Relaxed structures from a DFT study of the aqueous equilibrium [Al(NH2OH)(H2O)5]³⁺ ⇌ [Al(NH2OH)(OH)(H2O)4]²⁺ + H⁺; ligand, in any protonation state: hydroxylamine

They can include metastable forms and fragments. Learned potentials proposed many of the starting structures.

A dissolved species (1 Al, 13 H, 1 N and 6 O atoms, charge +3, singlet), relaxed in B3LYP-D4 in a continuum of water:
21
pbc="F F F"
Al 0.205 -0.26 -0.052
N -2.068 1.355 0.437
O -1.526 0.083 0.46
H -2.03 1.778 -0.505
H -1.584 1.993 1.09
O -0.363 -0.753 -1.813
O 1.993 -0.712 -0.579
O 0.012 -2.071 0.547
O 0.508 1.525 -0.698
O 0.862 0.284 1.665
H -3.057 1.302 0.723
H 0.185 -1.289 -2.411
H -1.297 -0.962 -1.986
H 2.671 -0.031 -0.731
H 2.434 -1.504 -0.229
H -0.12 -2.263 1.492
H -0.539 -2.695 0.043
H 0.608 1.705 -1.648
H 1.073 2.152 -0.214
H 1.761 0.075 1.972
H 0.273 0.289 2.439

A dissolved species (1 Al, 13 H, 1 N and 6 O atoms, charge +3, singlet), relaxed in B3LYP-D4 in a continuum of water:
21
pbc="F F F"
Al 0.217 -0.21 0.148
N -1.98 1.516 -0.372
O -1.418 0.561 0.455
H -2.279 2.332 0.184
H -2.813 1.135 -0.85
O -0.547 -1.504 -1.044
O 1.932 -1.036 -0.098
O -0.054 -1.373 1.645
O 1.093 1.079 1.262
O 0.582 0.919 -1.374
H -1.315 1.842 -1.096
H -0.091 -2.329 -1.281
H -1.503 -1.681 -1.031
H 2.138 -1.895 0.311
H 2.403 -0.989 -0.947
H -0.756 -2.047 1.613
H -0.037 -1.014 2.549
H 0.584 1.614 1.894
H 1.979 0.931 1.633
H 0.59 0.548 -2.274
H 1.275 1.601 -1.328

A dissolved species (1 Al, 13 H, 1 N and 6 O atoms, charge +3, singlet), relaxed in B3LYP-D4 in a continuum of water:
21
pbc="F F F"
Al -0.015 -0.045 0.33
N 0.478 -0.333 -2.455
O 0.474 -0.922 -1.204
H 1.438 -0.297 -2.832
H -0.1 -0.884 -3.109
O -1.823 -0.657 0.167
O -0.502 1.564 -0.619
O 0.454 -1.589 1.36
O 1.748 0.674 0.551
O -0.491 0.831 1.971
H 0.106 0.633 -2.43
H -2.037 -1.388 -0.437
H -2.436 -0.699 0.921
H 0.017 2.38 -0.512
H -1.437 1.817 -0.718
H -0.08 -2.4 1.298
H 1.386 -1.858 1.435
H 2.057 1.032 1.401
H 2.503 0.25 0.11
H -0.622 0.315 2.785
H -1.118 1.574 1.987

A dissolved species (1 Al, 13 H, 1 N and 6 O atoms, charge +3, singlet), relaxed in B3LYP-D4 in a continuum of water:
21
pbc="F F F"
Al -0.3 0.107 -0.087
N 2.22 -1.206 -0.031
O 1.032 -0.992 -0.704
H 2.266 -0.668 0.853
H 3.02 -0.926 -0.62
O 0.467 1.624 -0.976
O -1.105 -1.33 0.892
O -1.722 1.238 0.5
O 0.683 0.59 1.502
O -1.357 -0.303 -1.629
H 2.328 -2.207 0.197
H 1.104 1.5 -1.7
H -0.05 2.426 -1.162
H -2.028 -1.298 1.198
H -0.886 -2.253 0.681
H -2.564 1.355 0.03
H -1.739 1.751 1.324
H 1.05 1.485 1.606
H 0.394 0.284 2.379
H -1.086 0.018 -2.507
H -1.728 -1.195 -1.746

A dissolved species with 12 outer waters (1 Al, 37 H, 1 N and 18 O atoms, charge +3, singlet), relaxed in B3LYP-D4 in a continuum of water:
57
pbc="F F F"
Al -0.117 0.561 0.437
N 0.262 0.327 -2.397
O 0.498 -0.223 -1.147
H 1.086 0.122 -2.996
H -0.597 -0.104 -2.793
O -1.915 0.035 0.084
O -0.482 2.208 -0.463
O 0.292 -1.059 1.357
O 1.638 1.204 0.805
O -0.698 1.327 2.103
H 0.122 1.348 -2.321
H -2.083 -0.454 -0.768
H -2.468 -0.395 0.801
H 0.069 3.014 -0.239
H -1.421 2.504 -0.59
H -0.332 -1.837 1.324
H 1.218 -1.425 1.268
H 1.947 1.32 1.747
H 2.396 0.833 0.277
H -0.711 0.731 2.868
H -1.557 1.865 2.122
O -3.038 3.021 -0.689
H -3.202 3.896 -1.076
H -3.641 2.416 -1.151
O -2.116 -1.231 -2.258
H -2.963 -1.29 -2.725
H -1.848 -2.161 -2.052
O -1.127 -3.634 -1.399
H -0.152 -3.466 -1.488
H -1.299 -4.492 -1.817
O 3.656 0.077 -0.552
H 3.465 -0.165 -1.492
H 4.539 0.475 -0.542
O 2.735 -2.046 0.95
H 3.288 -2.325 1.695
H 3.23 -1.327 0.491
O 0.944 4.332 0.2
H 1.194 4.903 -0.544
H 1.787 4.022 0.568
O 2.501 1.546 3.297
H 1.821 1.953 3.857
H 2.706 0.704 3.734
O -3.218 -1.264 1.969
H -2.702 -2.087 1.798
H -4.139 -1.487 1.764
O 1.416 -2.714 -1.505
H 1.04 -1.813 -1.321
H 1.955 -2.886 -0.711
O 2.815 -0.787 -3.03
H 2.51 -1.666 -2.716
H 3.397 -0.955 -3.786
O -1.374 -3.15 1.26
H -1.351 -3.445 0.314
H -1.105 -3.916 1.79
O -2.926 2.665 2.062
H -2.886 3.522 2.515
H -3.059 2.877 1.11

A dissolved species (1 Al, 12 H, 1 N and 6 O atoms, charge +2, singlet), relaxed in B3LYP-D4 in a continuum of water:
20
pbc="F F F"
Al -0.115 0.268 0.074
N 0.926 -1.877 -1.319
O 1.277 -0.869 -0.433
H 1.534 -1.856 -2.152
H -0.071 -1.727 -1.606
O -1.324 1.601 0.863
O 1.192 0.97 1.332
O -1.239 -0.385 -1.149
O 0.447 1.734 -1.109
O -0.778 -0.907 1.516
H 1.021 -2.804 -0.877
H -1.648 2.323 0.299
H -2.082 1.279 1.379
H 1.933 0.417 1.631
H 0.906 1.513 2.086
H -2.169 -0.508 -0.921
H 1.361 2.061 -1.055
H 0.235 1.635 -2.052
H -1.219 -1.729 1.242
H -0.185 -1.138 2.251

A dissolved species (1 Al, 12 H, 1 N and 6 O atoms, charge +2, singlet), relaxed in B3LYP-D4 in a continuum of water:
20
pbc="F F F"
Al 0.189 0.22 -0.06
N -1.434 -2.013 -0.174
O -1.473 -0.628 -0.099
H -1.842 -2.437 0.672
H -1.967 -2.346 -0.991
O 0.156 0.712 -1.964
O 1.088 -1.286 -0.397
O -0.87 1.825 0.236
O 1.731 1.436 0.04
O 0.413 0.084 1.897
H 1.925 -1.453 0.052
H -0.614 1.188 -2.318
H -1.76 1.768 0.622
H 2.267 1.565 -0.76
H 0.598 -0.799 2.258
H -0.242 0.497 2.485
H 2.348 1.334 0.785
H -0.431 -2.306 -0.265
H 0.369 0.005 -2.595
H -0.452 2.635 0.574

A dissolved species (1 Al, 12 H, 1 N and 6 O atoms, charge +2, singlet), relaxed in B3LYP-D4 in a continuum of water:
20
pbc="F F F"
Al -0.064 0.108 -0.207
N 1.399 -1.189 1.727
O 0.093 -0.923 1.342
H 1.526 -2.197 1.9
H 1.64 -0.68 2.592
O -0.621 -1.488 -1.215
O 1.665 0.019 -0.66
O -1.913 0.397 0.369
O 0.333 1.781 0.751
O -0.603 1.102 -1.806
H 2.036 -0.881 0.954
H -1.222 -1.403 -1.975
H -0.911 -2.263 -0.707
H 1.901 -0.581 -1.379
H -2.644 0.159 -0.227
H -2.159 0.08 1.255
H -0.387 2.382 1.005
H 1.052 2.332 0.398
H 0.124 1.413 -2.372
H -1.245 1.831 -1.746

A dissolved species (1 Al, 12 H, 1 N and 6 O atoms, charge +2, singlet), relaxed in B3LYP-D4 in a continuum of water:
20
pbc="F F F"
Al 0.416 -0.276 0.232
N -1.963 0.858 -0.895
O -1.419 -0.061 -0.02
H -1.232 1.3 -1.483
H -2.646 0.399 -1.517
O 0.36 -1.653 -1.173
O 2.108 -0.632 0.628
O -0.15 -1.531 1.609
O 0.781 1.015 -1.231
O 0.368 1.29 1.425
H -2.456 1.605 -0.38
H 1.058 -2.329 -1.177
H -0.48 -2.099 -1.372
H 2.782 -0.145 0.138
H 0.47 -1.735 2.328
H -1.038 -1.468 1.999
H 1.201 0.68 -2.042
H 1.223 1.851 -1.006
H 1.081 1.39 2.076
H -0.464 1.541 1.86

A dissolved species (1 Al, 12 H, 1 N and 6 O atoms, charge +2, singlet), relaxed in B3LYP-D4 in a continuum of water:
20
pbc="F F F"
Al -0.196 0.15 -0.036
N 1.931 -1.536 0.45
O 0.545 -1.517 0.355
H 2.228 -1.862 1.381
H 2.336 -2.169 -0.257
O -0.263 -0.264 -1.958
O 1.374 1.016 -0.044
O -1.92 -0.771 0.034
O -1.195 1.769 -0.463
O -0.522 0.502 1.872
H -0.243 0.467 -2.599
H 0.348 -0.946 -2.285
H 1.672 1.396 -0.881
H 2.277 -0.559 0.288
H -2.439 -0.894 -0.778
H -2.543 -0.579 0.754
H -0.773 2.627 -0.287
H -2.14 1.86 -0.257
H -0.393 1.406 2.206
H -0.085 -0.096 2.503

A dissolved species (1 Al, 12 H, 1 N and 6 O atoms, charge +2, singlet), relaxed in B3LYP-D4 in a continuum of water:
20
pbc="F F F"
Al 0.054 -0.279 0.101
N 0.296 2.37 -0.646
O -0.25 1.549 0.331
H -0.445 2.85 -1.178
H 0.902 3.086 -0.221
O 0.125 -2.244 0.154
O 1.487 -0.37 1.442
O 1.219 -0.031 -1.23
O -1.487 -0.562 -1.101
O -1.172 -0.451 1.6
H -0.241 -2.739 -0.598
H 0.968 -2.667 0.39
H 2.36 -0.039 1.174
H 1.317 -0.033 2.338
H 0.861 1.77 -1.295
H 1.185 -0.606 -2.005
H -2.375 -0.289 -0.814
H -1.386 -0.273 -2.023
H -1.604 -1.299 1.795
H -1.812 0.256 1.789

A dissolved species (1 Al, 12 H, 1 N and 6 O atoms, charge +2, singlet), relaxed in B3LYP-D4 in a continuum of water:
20
pbc="F F F"
Al 0.193 0.025 -0.157
N -1.495 -1.068 1.735
O -1.275 -1.005 0.366
H -2.353 -0.558 1.994
H -1.598 -2.047 2.039
O -0.786 1.73 -0.009
O -0.569 -0.18 -1.935
O 1.308 -1.529 -0.607
O 1.604 1.058 -1.067
O 0.85 0.117 1.5
H -1.042 2.23 -0.802
H -0.489 2.378 0.652
H -1.526 -0.304 -2.043
H -0.258 0.374 -2.671
H 1.712 -2.001 0.141
H 0.957 -2.203 -1.213
H 1.713 1.999 -0.848
H 2.495 0.671 -1.109
H 1.23 0.946 1.817
H -0.671 -0.632 2.216

A dissolved species with 12 outer waters (1 Al, 36 H, 1 N and 18 O atoms, charge +2, singlet), relaxed in B3LYP-D4 in a continuum of water:
56
pbc="F F F"
Al 0.955 -0.588 -0.211
N -1.204 -2.382 -0.472
O -0.886 -1.033 -0.325
H -1.703 -2.719 0.377
H -1.765 -2.504 -1.343
O 0.917 0.25 -1.996
O 1.409 -2.205 -0.921
O 0.417 1.09 0.53
O 2.799 -0.003 -0.042
O 1.038 -1.23 1.65
H 2.252 -2.59 -0.652
H 0.234 0.959 -2.175
H -0.493 1.212 0.92
H 3.086 0.754 -0.618
H 0.998 -2.223 1.763
H 0.287 -0.891 2.211
H 3.128 0.162 0.88
H -0.314 -2.906 -0.589
H 0.832 -0.422 -2.717
H 0.643 1.965 0.125
O 0.653 -2.024 -3.437
H 1.254 -2.347 -4.125
H 1.04 -2.3 -2.555
O -1.995 -2.927 2.198
H -2.786 -3.278 2.632
H -1.826 -2.039 2.597
O 0.5 3.602 -0.405
H 1.239 4.221 -0.507
H -0.125 4.007 0.243
O -2.086 -2.322 -3.172
H -1.132 -2.213 -3.397
H -2.478 -1.448 -3.317
O -2.028 1.609 1.495
H -1.928 2.586 1.541
H -2.46 1.41 0.625
O -1.138 -0.462 3.053
H -1.071 -0.242 3.994
H -1.536 0.325 2.61
O 3.376 0.077 2.582
H 2.537 -0.427 2.609
H 3.182 0.913 3.034
O -2.764 0.782 -1.002
H -2.23 1.385 -1.56
H -2.131 0.043 -0.811
O 3.261 1.898 -1.886
H 2.436 1.533 -2.261
H 3.026 2.793 -1.595
O -0.797 2.258 -2.377
H -0.81 2.668 -3.256
H -0.357 2.905 -1.773
O 0.607 -3.835 2.03
H 0.964 -4.185 2.861
H -0.354 -3.693 2.197
O -1.425 4.346 1.413
H -2.119 4.938 1.08
H -1.133 4.748 2.248
